Relaxed point defects in ZnGeP2 (I-42d)

Each is one defect in a periodic cell, named by the atoms that it adds and removes. Nearby atoms may have rearranged, and its site needn't be the most stable one. Unless it was free, the lattice is the bulk crystal's, which may come from another functional.

Co in place of one Ge atom (CoGe11P24Zn12, charge -1, atomic moments summing to 1.7 μB), relaxed in r2SCAN:
48
Lattice="2.7233 -8.1698 -5.3642 2.7233 8.1698 -5.3642 8.1698 -2.7233 5.3642" pbc="T T T"
Zn 5.451 0.005 -10.713
Zn 5.467 -2.711 -8.056
Ge 8.147 -0.038 -8.03
Zn 5.416 2.71 -8.038
P 4.091 -4.088 -6.709
P 6.701 -1.264 -6.69
P 4.19 1.254 -6.683
Ge 5.443 -5.449 -5.373
Zn 8.099 -2.68 -5.372
Co 5.442 -0.006 -5.356
Ge 10.875 -0.006 -5.372
Zn 2.785 2.682 -5.373
Ge 5.445 5.425 -5.366
Zn 2.751 -2.696 -5.325
Zn 8.154 2.684 -5.31
P 4.176 -1.331 -4.072
P 6.715 1.317 -4.077
P 4.116 -6.805 -4.012
P 6.763 -4.074 -4.014
P 12.217 -4.08 -4.025
P 9.534 -1.361 -4.028
P 4.126 4.062 -4.008
Zn 8.169 -5.439 -2.686
Ge 5.389 -2.716 -2.677
Ge 10.912 -2.688 -2.663
Zn 2.757 -0.039 -2.706
Zn 8.137 0.025 -2.709
Ge 5.499 2.699 -2.683
Ge 10.899 2.713 -2.667
P 6.809 -1.396 -1.353
P 4.086 1.386 -1.351
P 9.53 -9.516 -1.344
P 6.797 -6.824 -1.346
P 4.083 -4.1 -1.322
P 9.541 -4.067 -1.346
P 1.369 -1.377 -1.332
P 9.533 1.356 -1.339
P 6.793 4.099 -1.325
Ge 8.172 -2.728 -0.01
Zn 5.455 0.002 -0.015
Ge 8.167 2.73 -0.007
P 9.499 -6.805 1.33
P 6.84 -4.094 1.347
P 4.064 -1.359 1.323
P 9.524 -1.37 1.334
P 6.84 1.358 1.344
Zn 5.443 -2.72 2.671
Ge 8.189 -0.007 2.687

Co in place of one Ge atom (CoGe11P24Zn12, charge +1), loosely relaxed in r2SCAN:
48
Lattice="2.7233 -8.1698 -5.3642 2.7233 8.1698 -5.3642 8.1698 -2.7233 5.3642" pbc="T T T"
Zn 5.429 -2.724 -8.016
Ge 8.139 -0.022 -8.025
Zn 5.445 2.708 -8.025
P 4.075 -4.116 -6.685
P 6.729 -1.282 -6.616
P 4.174 1.256 -6.623
Ge 5.434 -5.461 -5.351
Zn 2.73 -2.698 -5.353
Zn 8.156 -2.747 -5.361
Co 5.422 -0.032 -5.416
Zn 8.143 2.664 -5.383
P 6.62 1.218 -4.162
P 4.221 -1.247 -4.124
P 4.082 -6.825 -4.014
P 6.779 -4.091 -4.017
P 12.242 -4.092 -4.037
P 9.558 -1.372 -4.041
P 4.085 4.092 -4.034
Zn 8.171 -5.453 -2.681
Ge 5.447 -2.705 -2.696
Ge 10.915 -2.729 -2.657
Zn 2.719 -0.006 -2.714
Zn 8.142 -0.019 -2.735
Ge 5.41 2.686 -2.716
Ge 10.882 2.713 -2.698
Zn 8.158 5.436 -2.698
P 9.531 -9.526 -1.362
P 4.075 -4.059 -1.351
P 1.365 -1.39 -1.371
P 9.499 1.368 -1.389
P 6.786 4.04 -1.38
P 6.804 -6.846 -1.347
P 9.525 -4.065 -1.34
P 6.794 -1.372 -1.347
P 4.062 1.364 -1.35
Ge 8.18 -8.183 -0.016
Ge 2.717 -2.721 -0.007
Ge 8.147 -2.734 -0.01
Zn 5.426 -0.005 -0.001
Zn 10.887 0.001 -0.012
Ge 8.153 2.719 0.004
P 6.797 -4.111 1.323
P 4.047 -1.367 1.348
P 9.504 -1.369 1.321
P 6.813 1.355 1.334
P 9.52 -6.82 1.355
Ge 8.163 0.002 2.676
Zn 8.172 -2.729 5.348

Co in place of one Ge atom (CoGe11P24Zn12, charge -3, atomic moments summing to 1.8 μB), loosely relaxed in r2SCAN:
48
Lattice="2.7233 -8.1698 -5.3642 2.7233 8.1698 -5.3642 8.1698 -2.7233 5.3642" pbc="T T T"
Zn 5.441 -0.009 -10.686
Zn 5.51 -2.672 -8.029
Ge 8.132 -0.101 -7.995
Zn 5.376 2.658 -7.998
P 4.097 -4.092 -6.717
P 6.681 -1.241 -6.63
P 4.181 1.23 -6.61
Ge 5.438 -5.471 -5.376
Zn 8.078 -2.661 -5.43
Ge 10.842 -0.013 -5.362
Zn 2.813 2.693 -5.43
Ge 5.458 5.42 -5.376
Zn 2.719 -2.732 -5.325
Co 5.453 0.012 -5.252
Zn 8.177 2.698 -5.304
P 4.132 -1.371 -4.101
P 6.773 1.354 -4.065
P 4.124 -6.823 -3.991
P 6.761 -4.081 -4.035
P 12.195 -4.072 -3.992
P 9.499 -1.372 -4.036
P 4.131 4.075 -4.009
Zn 8.16 -5.435 -2.695
Ge 5.354 -2.73 -2.715
Zn 2.767 -0.056 -2.738
Zn 8.143 0.05 -2.719
Ge 5.537 2.711 -2.709
Ge 10.9 2.712 -2.674
Ge 10.915 -2.624 -2.638
P 6.8 -6.832 -1.357
P 9.54 -4.063 -1.358
P 6.805 -1.406 -1.384
P 4.095 1.393 -1.377
P 9.529 -9.512 -1.333
P 4.081 -4.122 -1.324
P 1.364 -1.373 -1.331
P 9.54 1.375 -1.323
P 6.796 4.111 -1.313
Ge 8.185 -2.714 -0.032
Zn 5.461 -0.002 -0.04
Ge 8.174 2.747 -0.017
P 9.482 -6.833 1.333
P 6.864 -4.07 1.34
P 4.081 -1.359 1.305
P 9.534 -1.349 1.317
P 6.843 1.359 1.336
Zn 5.446 -2.719 2.669
Ge 8.194 -0.012 2.68

Co in place of one Ge atom (CoGe11P24Zn12, charge -2, atomic moments summing to 2.5 μB), loosely relaxed in r2SCAN:
48
Lattice="2.7233 -8.1698 -5.3642 2.7233 8.1698 -5.3642 8.1698 -2.7233 5.3642" pbc="T T T"
Zn 5.445 0 -10.696
Zn 5.495 -2.695 -8.043
Ge 8.158 -0.071 -8.022
Zn 5.399 2.697 -8.028
P 4.096 -4.086 -6.706
P 6.765 -1.296 -6.676
P 4.119 1.291 -6.668
Ge 5.442 -5.457 -5.367
Zn 8.12 -2.695 -5.4
Co 5.441 -0.003 -5.377
Ge 10.862 -0.007 -5.366
Zn 2.765 2.696 -5.394
Ge 5.448 5.418 -5.373
Zn 2.751 -2.687 -5.325
Zn 8.152 2.678 -5.305
P 4.165 -1.329 -4.063
P 6.725 1.313 -4.067
P 4.123 -6.817 -3.995
P 6.764 -4.076 -4.019
P 12.205 -4.075 -4.004
P 9.515 -1.363 -4.032
P 4.124 4.062 -4.013
Zn 8.165 -5.435 -2.686
Ge 5.38 -2.717 -2.691
Ge 10.902 -2.652 -2.662
Zn 2.756 -0.048 -2.708
Zn 8.139 0.045 -2.712
Ge 5.509 2.695 -2.698
Ge 10.903 2.708 -2.669
P 6.801 -6.829 -1.352
P 9.541 -4.058 -1.351
P 6.813 -1.397 -1.364
P 4.087 1.389 -1.354
P 9.527 -9.515 -1.335
P 4.084 -4.109 -1.326
P 1.36 -1.377 -1.324
P 9.532 1.374 -1.326
P 6.801 4.088 -1.326
Ge 8.171 -2.725 -0.013
Zn 5.463 0.001 -0.027
Ge 8.169 2.738 -0.01
P 9.5 -6.807 1.321
P 6.847 -4.094 1.348
P 4.076 -1.361 1.307
P 9.52 -1.365 1.339
P 6.843 1.359 1.347
Zn 5.444 -2.723 2.67
Ge 8.189 -0.009 2.693

Co in place of one Ge atom (CoGe11P24Zn12, atomic moments summing to 0.9 μB), loosely relaxed in r2SCAN:
48
Lattice="2.7233 -8.1698 -5.3642 2.7233 8.1698 -5.3642 8.1698 -2.7233 5.3642" pbc="T T T"
Zn 5.446 -2.716 -8.015
Ge 8.118 -0.02 -7.997
Zn 5.442 2.693 -8
P 4.069 -4.119 -6.702
P 6.676 -1.272 -6.607
P 4.188 1.223 -6.607
Ge 5.44 -5.462 -5.373
Zn 8.124 -2.711 -5.359
Ge 10.891 -0.014 -5.36
Zn 2.75 2.717 -5.375
Co 5.443 0.005 -5.336
Zn 8.177 2.711 -5.35
P 4.172 -1.319 -4.172
P 6.689 1.323 -4.139
P 4.093 -6.814 -4.013
P 6.776 -4.098 -4.022
P 12.246 -4.089 -4.028
P 9.548 -1.369 -4.021
P 4.1 4.105 -4.029
Zn 8.164 -5.458 -2.683
Ge 5.423 -2.704 -2.726
Zn 2.761 -0.009 -2.744
Zn 8.144 0.023 -2.734
Ge 5.464 2.73 -2.716
Ge 10.92 -2.727 -2.65
P 1.386 -1.374 -1.371
P 6.792 -1.372 -1.369
P 4.091 1.384 -1.373
P 9.521 1.385 -1.369
P 9.533 -9.515 -1.349
P 6.804 -6.841 -1.332
P 4.084 -4.055 -1.341
P 9.521 -4.074 -1.341
P 6.793 4.084 -1.346
Zn 10.878 -5.463 0.024
Ge 2.729 -2.71 -0.002
Ge 8.161 -2.715 -0.024
Zn 0.01 -0.001 -0.009
Zn 5.43 0.001 -0.011
Ge 8.162 2.736 0.005
P 6.827 -4.076 1.329
P 9.513 -1.361 1.317
P 6.82 1.36 1.328
P 9.512 -6.836 1.372
P 4.047 -1.347 1.362
Ge 8.171 -5.44 2.671
Zn 5.442 -2.718 2.674
Ge 8.166 -0.002 2.668
